Relaxed structures: Pnma PtSi(011) on P42/mnm GeO2(100)

2 cells of PtSi(011) on 6 of GeO2(100), with [100] along [001]; the film is strained by +2.5% and −4.9% in the plane and +1.3% along its normal. The learned potential PET-MAD placed the film on the substrate, for up to three pairs of terminations. DFT then relaxed up to 6 Å on each side of the interface, with the rest of the substrate held and the rest of the film rigid, and the same atoms of each slab alone.

The strained slab of Pnma PtSi(011) alone (32 Pt and 32 Si atoms), relaxed in r2SCAN+rVV10:
64
Lattice="5.7505 0 0 0 13.1987 0 0 0 25.6" pbc="T T F"
Si 4.383 2.45 7.147
Si 3.531 5.749 7.147
Si 4.383 9.049 7.147
Si 3.531 12.348 7.147
Pt 5.373 0.475 8.12
Pt 2.54 3.775 8.118
Pt 5.373 7.074 8.12
Pt 2.54 10.374 8.118
Pt 2.575 1.063 8.344
Pt 5.339 4.363 8.348
Pt 2.575 7.662 8.344
Pt 5.339 10.962 8.348
Si 0.691 2.407 9.097
Si 1.473 5.707 9.095
Si 0.691 9.006 9.097
Si 1.473 12.306 9.095
Si 4.305 0.819 10.188
Si 3.61 4.121 10.187
Si 4.305 7.419 10.188
Si 3.61 10.72 10.187
Pt 2.516 2.18 11.08
Pt 5.396 5.477 11.088
Pt 2.516 8.779 11.08
Pt 5.396 12.076 11.088
Pt 5.418 2.692 11.397
Pt 2.495 5.994 11.39
Pt 5.418 9.291 11.397
Pt 2.495 12.593 11.39
Si 0.685 0.733 12.313
Si 1.479 4.033 12.308
Si 0.685 7.332 12.313
Si 1.479 10.633 12.308
Si 3.519 2.395 13.25
Si 4.398 5.693 13.257
Si 3.519 8.994 13.25
Si 4.398 12.293 13.257
Pt 2.555 0.41 14.15
Pt 5.356 3.703 14.16
Pt 2.555 7.009 14.15
Pt 5.356 10.303 14.16
Pt 5.402 0.93 14.537
Pt 2.513 4.234 14.528
Pt 5.402 7.529 14.537
Pt 2.513 10.833 14.528
Si 1.483 2.262 15.402
Si 0.68 5.558 15.404
Si 1.483 8.862 15.402
Si 0.68 12.157 15.404
Si 3.561 0.662 16.441
Si 4.347 3.962 16.443
Si 3.561 7.262 16.441
Si 4.347 10.561 16.443
Pt 5.439 2 17.206
Pt 2.463 5.299 17.195
Pt 5.439 8.6 17.206
Pt 2.463 11.899 17.195
Pt 2.521 2.578 17.527
Pt 5.384 5.878 17.529
Pt 2.521 9.178 17.527
Pt 5.384 12.477 17.529
Si 1.533 0.588 18.333
Si 0.625 3.888 18.33
Si 1.533 7.187 18.333
Si 0.625 10.487 18.33
